Relaxed surfaces of W2Ge3Si (P-4m2)

Miller indices refer to the conventional cell with roughly a = 3.5 Å, c = 7.6 Å. A slab's termination, or an adsorbate's site, needn't be the most stable one. Unless it was free, the lattice is the bulk crystal's, which may come from another functional.

A (001) slab (6 Ge, 2 Si and 4 W atoms), relaxed in r2SCAN:
12
Lattice="3.465 0 0 0 3.465 0 0 0 28.5483" pbc="T T F"
Ge 0 1.733 7.483
W 1.733 0 8.522
Si 0 0 10.422
Ge 1.733 1.733 10.433
W 0 1.733 12.35
Ge 1.733 0 13.48
Ge 0 1.733 15.069
W 1.733 0 16.199
Si 0 0 18.126
Ge 1.733 1.733 18.115
W 0 1.733 20.027
Ge 1.733 0 21.065

A (101) slab (15 Ge, 5 Si and 10 W atoms), relaxed in r2SCAN with the first 14 atoms held:
30
Lattice="3.465 0 0 0 8.4423 0 0 0 29.6106" pbc="T T F"
W 0 3.129 11.644
W 1.733 7.356 11.647
Ge 1.733 4.887 12.436
Ge 1.733 1.39 12.762
Ge 0 7.673 13.689
Si 0 4.176 14.015
W 0 1.707 14.804
W 1.733 5.934 14.807
Ge 1.733 3.465 15.595
Ge 1.733 8.41 15.921
Ge 0 6.25 16.849
Si 0 2.754 17.175
W 0 0.285 17.964
W 1.733 4.512 17.966
Ge 0 2.093 7.616
Si 0 6.995 7.552
W 1.733 0.276 8.535
W 0 4.503 8.581
Ge 1.733 6.274 9.189
Ge 1.733 2.798 9.602
Ge 0 0.632 10.529
Si 0 5.615 10.831
Ge 1.733 2.023 18.791
Ge 1.733 7.013 19.076
Ge 0 4.854 19.998
Si 0 1.382 20.473
W 0 7.391 21.043
W 1.733 3.146 21.057
Ge 1.733 5.582 21.975
Ge 1.733 0.697 22.142

A (100) slab (30 Ge, 10 Si and 20 W atoms), relaxed in r2SCAN:
60
Lattice="3.465 0 0 0 15.3968 0 0 0 32.065" pbc="T T F"
Ge 1.733 0.029 7.234
Ge 0 10.898 7.584
W 0 13.504 7.617
Si 0 7.736 8.946
Si 0 0.105 9.013
W 1.733 1.932 9.218
W 1.733 9.62 9.188
Ge 1.733 12.34 9.166
Ge 1.733 4.493 9.255
Ge 0 3.062 10.848
Ge 1.733 7.67 10.759
Ge 1.733 15.379 10.801
W 0 5.769 10.865
Ge 0 10.75 10.871
W 0 13.461 10.885
Si 0 7.699 12.532
W 1.733 1.913 12.587
Ge 1.733 4.627 12.571
W 1.733 9.613 12.584
Ge 1.733 12.319 12.593
Si 0 15.39 12.554
Ge 0 3.054 14.312
W 0 5.763 14.305
Ge 1.733 7.684 14.282
Ge 0 10.753 14.305
W 0 13.461 14.316
Ge 1.733 15.387 14.3
W 1.733 1.917 16.038
Ge 1.733 4.627 16.023
Si 0 7.69 16.024
W 1.733 9.615 16.027
Ge 1.733 12.325 16.042
Si 0 15.389 16.041
W 0 5.763 17.749
Ge 0 3.055 17.76
Ge 1.733 7.689 17.765
Ge 0 10.752 17.753
W 0 13.461 17.76
Ge 1.733 15.383 17.783
Si 0 0 19.533
W 1.733 1.915 19.481
Ge 1.733 4.62 19.472
Si 0 7.692 19.511
W 1.733 9.612 19.478
Ge 1.733 12.325 19.494
Ge 0 3.051 21.194
W 0 5.763 21.18
Ge 0 10.76 21.217
W 0 13.467 21.2
Ge 1.733 7.68 21.264
Ge 1.733 15.369 21.306
W 1.733 9.631 22.847
Ge 1.733 12.192 22.81
W 1.733 1.922 22.877
Ge 1.733 4.641 22.899
Si 0 0.038 23.119
Si 0 7.803 23.052
W 0 5.806 24.448
Ge 0 3.2 24.481
Ge 1.733 7.727 24.831

A (111) slab (15 Ge, 5 Si and 10 W atoms), relaxed in r2SCAN:
30
Lattice="4.9003 0 0 2.4501 8.0789 0 0 0 25.2444" pbc="T T F"
Ge 3.701 2.016 7.421
W 1.255 1.387 7.641
Ge 2.395 7.234 7.658
Si 4.885 7.286 7.8
Ge 6.105 4.119 8.268
W 3.654 5.041 8.628
W 3.692 0.668 9.734
Ge 1.233 1.79 10.094
Si 2.458 6.588 10.202
Ge 4.897 6.578 10.24
Ge 3.681 3.248 10.544
W 6.126 4.359 10.913
W 3.684 8.045 12.04
Ge 3.683 1.071 12.36
Ge 2.457 5.85 12.622
Si 4.899 5.85 12.622
Ge 1.233 2.55 12.884
W 3.684 3.654 13.204
W 6.126 7.341 14.331
Ge 1.231 0.372 14.701
Si 2.458 5.111 15.042
Ge 4.897 5.121 15.004
Ge 3.683 1.83 15.15
W 1.242 2.952 15.51
W 3.654 6.658 16.617
Ge 6.105 7.581 16.976
Si 4.885 4.413 17.444
W 3.705 2.234 17.604
Ge 2.395 4.466 17.586
Ge 1.251 1.604 17.824
